Relaxed structures from a DFT study of NH3 adsorbed on Rh(111) precovered with 7.9 NH per nm²

They can include metastable forms and reference structures, such as a clean host or a free molecule. Learned potentials proposed many of the starting structures, and made any amorphous part.

A slab (H11N9Rh64), relaxed in rev-vdW-DF2 with the first 32 atoms held:
84
Lattice="10.7803 0 0 -5.3901 9.336 0 0 0 25" pbc="T T F"
Rh 0 1.556 6
Rh 2.695 1.556 6
Rh 5.39 1.556 6
Rh 8.085 1.556 6
Rh -1.347 3.89 6
Rh 1.347 3.89 6
Rh 4.043 3.89 6
Rh 6.738 3.89 6
Rh -2.695 6.224 6
Rh 0 6.224 6
Rh 2.695 6.224 6
Rh 5.39 6.224 6
Rh -4.043 8.558 6
Rh -1.348 8.558 6
Rh 1.348 8.558 6
Rh 4.043 8.558 6
Rh 1.347 0.778 8.2
Rh 4.043 0.778 8.2
Rh 6.738 0.778 8.2
Rh 9.433 0.778 8.2
Rh 0 3.112 8.2
Rh 2.695 3.112 8.2
Rh 5.39 3.112 8.2
Rh 8.085 3.112 8.2
Rh -1.347 5.446 8.2
Rh 1.347 5.446 8.2
Rh 4.043 5.446 8.2
Rh 6.738 5.446 8.2
Rh -2.695 7.78 8.2
Rh 0 7.78 8.2
Rh 2.695 7.78 8.2
Rh 5.39 7.78 8.2
Rh 2.701 0.002 10.366
Rh 5.385 0.001 10.364
Rh 8.09 0.002 10.366
Rh 10.777 0.001 10.363
Rh 1.349 2.332 10.414
Rh 4.042 2.326 10.361
Rh 6.74 2.332 10.413
Rh 9.433 2.323 10.365
Rh -2.689 4.67 10.366
Rh -0.005 4.669 10.364
Rh 2.7 4.669 10.366
Rh 5.386 4.668 10.363
Rh -4.041 7.001 10.411
Rh -1.347 6.993 10.362
Rh 1.35 7.001 10.412
Rh 4.043 6.992 10.359
Rh -1.347 3.849 12.535
Rh 4.043 3.847 12.537
Rh 1.344 3.964 12.546
Rh 6.733 3.964 12.546
Rh -1.347 8.513 12.539
Rh 4.043 8.512 12.536
Rh -4.047 8.632 12.544
Rh 1.343 8.632 12.545
Rh 2.699 1.566 12.748
Rh 5.383 1.57 12.734
Rh -0.005 6.237 12.742
Rh 2.697 6.233 12.747
Rh 5.385 6.237 12.735
Rh -0.008 1.571 12.755
Rh 8.09 1.567 12.767
Rh -2.693 6.234 12.753
N 1.349 0.707 13.922
N 6.72 0.708 13.922
N 4.043 2.45 13.915
N -1.347 2.468 13.926
N 1.343 5.379 13.92
N 6.729 5.379 13.92
N -1.347 7.117 13.918
N 4.044 7.111 13.905
H 1.368 0.646 14.948
H 6.678 0.653 14.947
H 4.051 2.522 14.94
H 1.341 5.328 14.946
H 6.712 5.328 14.946
H -1.341 7.185 14.944
H 4.049 7.258 14.928
H -1.341 2.562 14.95
H 9.352 0.083 15.304
N 3.989 9.018 16.251
H 8.542 0.001 16.742
H 10.181 0.094 16.734

A slab (H11N9Rh64), relaxed in rev-vdW-DF2 with the first 32 atoms held:
84
Lattice="10.7803 0 0 -5.3901 9.336 0 0 0 25" pbc="T T F"
Rh 0 1.556 6
Rh 2.695 1.556 6
Rh 5.39 1.556 6
Rh 8.085 1.556 6
Rh -1.347 3.89 6
Rh 1.347 3.89 6
Rh 4.043 3.89 6
Rh 6.738 3.89 6
Rh -2.695 6.224 6
Rh 0 6.224 6
Rh 2.695 6.224 6
Rh 5.39 6.224 6
Rh -4.043 8.558 6
Rh -1.348 8.558 6
Rh 1.348 8.558 6
Rh 4.043 8.558 6
Rh 1.347 0.778 8.2
Rh 4.043 0.778 8.2
Rh 6.738 0.778 8.2
Rh 9.433 0.778 8.2
Rh 0 3.112 8.2
Rh 2.695 3.112 8.2
Rh 5.39 3.112 8.2
Rh 8.085 3.112 8.2
Rh -1.347 5.446 8.2
Rh 1.347 5.446 8.2
Rh 4.043 5.446 8.2
Rh 6.738 5.446 8.2
Rh -2.695 7.78 8.2
Rh 0 7.78 8.2
Rh 2.695 7.78 8.2
Rh 5.39 7.78 8.2
Rh 5.399 4.673 10.334
Rh -1.339 2.341 10.366
Rh 1.358 2.335 10.374
Rh 4.045 2.343 10.378
Rh 6.73 2.332 10.355
Rh -2.701 4.679 10.396
Rh -0.008 4.662 10.366
Rh 2.701 4.675 10.378
Rh -1.34 7.01 10.382
Rh 1.344 7.003 10.383
Rh 4.048 7.003 10.4
Rh 6.734 7 10.405
Rh -5.384 9.333 10.36
Rh -2.693 9.335 10.39
Rh -0.005 9.323 10.362
Rh 2.698 9.33 10.386
Rh 5.363 1.547 12.532
Rh 8.071 1.58 12.516
Rh 0.027 1.592 12.555
Rh 2.694 1.658 12.576
Rh 1.346 3.854 12.581
Rh 4.058 3.893 12.581
Rh 5.39 6.17 12.566
Rh -1.367 3.824 12.748
Rh 0.027 6.19 12.716
Rh 2.714 6.24 12.69
Rh -2.709 6.268 12.68
Rh -4.088 8.59 12.678
Rh -1.332 8.597 12.737
Rh 1.336 8.6 12.707
Rh 4.069 8.597 12.665
Rh 6.7 3.873 12.76
N -0.017 0.141 13.887
N 5.405 0.139 13.914
N 8.04 2.959 13.903
N 5.294 4.709 13.901
N 1.421 5.321 13.867
N -1.372 5.435 13.867
N -2.749 7.838 13.903
N 2.735 7.83 13.884
N 2.69 1.714 14.74
H -0.057 0.113 14.916
H 5.458 0.164 14.942
H 8.055 2.921 14.929
H 5.257 4.775 14.925
H 1.379 5.359 14.893
H -1.383 5.458 14.896
H -2.772 7.734 14.928
H 2.734 7.814 14.913
H 1.808 2.149 15.028
H 3.481 2.292 15.04
H 2.769 0.767 15.119

A slab (H11N9Rh64), relaxed in rev-vdW-DF2 with the first 32 atoms held:
84
Lattice="10.7803 0 0 -5.3901 9.336 0 0 0 25" pbc="T T F"
Rh 0 1.556 6
Rh 2.695 1.556 6
Rh 5.39 1.556 6
Rh 8.085 1.556 6
Rh -1.347 3.89 6
Rh 1.347 3.89 6
Rh 4.043 3.89 6
Rh 6.738 3.89 6
Rh -2.695 6.224 6
Rh 0 6.224 6
Rh 2.695 6.224 6
Rh 5.39 6.224 6
Rh -4.043 8.558 6
Rh -1.348 8.558 6
Rh 1.348 8.558 6
Rh 4.043 8.558 6
Rh 1.347 0.778 8.2
Rh 4.043 0.778 8.2
Rh 6.738 0.778 8.2
Rh 9.433 0.778 8.2
Rh 0 3.112 8.2
Rh 2.695 3.112 8.2
Rh 5.39 3.112 8.2
Rh 8.085 3.112 8.2
Rh -1.347 5.446 8.2
Rh 1.347 5.446 8.2
Rh 4.043 5.446 8.2
Rh 6.738 5.446 8.2
Rh -2.695 7.78 8.2
Rh 0 7.78 8.2
Rh 2.695 7.78 8.2
Rh 5.39 7.78 8.2
Rh 2.701 0.002 10.366
Rh 5.385 0.001 10.364
Rh 8.09 0.002 10.366
Rh 10.777 0.001 10.363
Rh 1.349 2.332 10.414
Rh 4.043 2.326 10.361
Rh 6.74 2.332 10.413
Rh 9.433 2.323 10.365
Rh -2.689 4.67 10.366
Rh -0.005 4.669 10.364
Rh 2.701 4.67 10.366
Rh 5.386 4.668 10.363
Rh -4.04 7.001 10.412
Rh -1.347 6.993 10.362
Rh 1.35 7.001 10.412
Rh 4.043 6.992 10.359
Rh -1.347 3.849 12.535
Rh 4.043 3.847 12.537
Rh 1.344 3.965 12.546
Rh 6.734 3.965 12.546
Rh -1.347 8.513 12.539
Rh 4.043 8.513 12.536
Rh -4.046 8.632 12.545
Rh 1.343 8.632 12.545
Rh 2.699 1.567 12.747
Rh 5.384 1.57 12.736
Rh -0.005 6.238 12.741
Rh 2.697 6.234 12.747
Rh 5.385 6.237 12.736
Rh -0.008 1.571 12.755
Rh 8.09 1.567 12.767
Rh -2.693 6.234 12.753
N 1.351 0.708 13.922
N 6.722 0.708 13.922
N -1.347 2.468 13.926
N 4.043 2.45 13.915
N 1.343 5.379 13.92
N 6.729 5.379 13.92
N -1.347 7.117 13.918
N 4.043 7.112 13.905
H 1.372 0.649 14.947
H 6.683 0.649 14.947
H 4.05 2.522 14.94
H 1.341 5.328 14.946
H 6.712 5.328 14.946
H -1.34 7.185 14.944
H 4.05 7.259 14.928
H -1.34 2.562 14.95
H 9.435 0.09 15.302
N 4.049 9.028 16.251
H 8.615 0.053 16.736
H 10.257 0.068 16.737

A slab (H11N9Rh64), relaxed in rev-vdW-DF2 with the first 32 atoms held:
84
Lattice="10.7803 0 0 -5.3901 9.336 0 0 0 25" pbc="T T F"
Rh 0 1.556 6
Rh 2.695 1.556 6
Rh 5.39 1.556 6
Rh 8.085 1.556 6
Rh -1.347 3.89 6
Rh 1.347 3.89 6
Rh 4.043 3.89 6
Rh 6.738 3.89 6
Rh -2.695 6.224 6
Rh 0 6.224 6
Rh 2.695 6.224 6
Rh 5.39 6.224 6
Rh -4.043 8.558 6
Rh -1.348 8.558 6
Rh 1.348 8.558 6
Rh 4.043 8.558 6
Rh 1.347 0.778 8.2
Rh 4.043 0.778 8.2
Rh 6.738 0.778 8.2
Rh 9.433 0.778 8.2
Rh 0 3.112 8.2
Rh 2.695 3.112 8.2
Rh 5.39 3.112 8.2
Rh 8.085 3.112 8.2
Rh -1.347 5.446 8.2
Rh 1.347 5.446 8.2
Rh 4.043 5.446 8.2
Rh 6.738 5.446 8.2
Rh -2.695 7.78 8.2
Rh 0 7.78 8.2
Rh 2.695 7.78 8.2
Rh 5.39 7.78 8.2
Rh 2.701 0.002 10.365
Rh 5.387 0.001 10.363
Rh 8.091 0.002 10.367
Rh 10.775 0.001 10.364
Rh 1.349 2.334 10.412
Rh 4.043 2.323 10.361
Rh 6.74 2.334 10.413
Rh 9.433 2.326 10.362
Rh -2.689 4.67 10.368
Rh -0.004 4.668 10.365
Rh 2.702 4.669 10.369
Rh 5.385 4.668 10.366
Rh -4.04 7.001 10.408
Rh -1.347 6.994 10.36
Rh 1.349 7 10.41
Rh 4.042 6.994 10.362
Rh -1.347 3.845 12.54
Rh 4.043 3.843 12.547
Rh -1.347 8.514 12.537
Rh 4.044 8.515 12.546
Rh -4.047 8.629 12.543
Rh 1.345 8.629 12.544
Rh 1.344 3.962 12.551
Rh 6.733 3.962 12.554
Rh -0.007 1.568 12.74
Rh 2.695 1.562 12.746
Rh 5.386 1.565 12.737
Rh -2.691 6.234 12.744
Rh -0.005 6.237 12.733
Rh 2.7 6.232 12.747
Rh 5.385 6.236 12.723
Rh 8.089 1.564 12.751
N 1.34 0.706 13.918
N 6.732 0.706 13.919
N -1.347 2.448 13.918
N 4.041 2.43 13.916
N 1.34 5.384 13.92
N 6.731 5.391 13.917
N -1.346 7.115 13.913
N 4.05 7.109 13.908
H 1.329 0.643 14.943
H 6.727 0.643 14.944
H -1.34 2.512 14.944
H 4.044 2.469 14.944
H 1.314 5.349 14.946
H 6.719 5.375 14.944
H 4.077 7.094 14.938
H -1.34 7.181 14.939
H 4.111 4.764 15.236
N 4.157 5.014 16.234
H 4.924 4.473 16.643
H 3.298 4.671 16.67
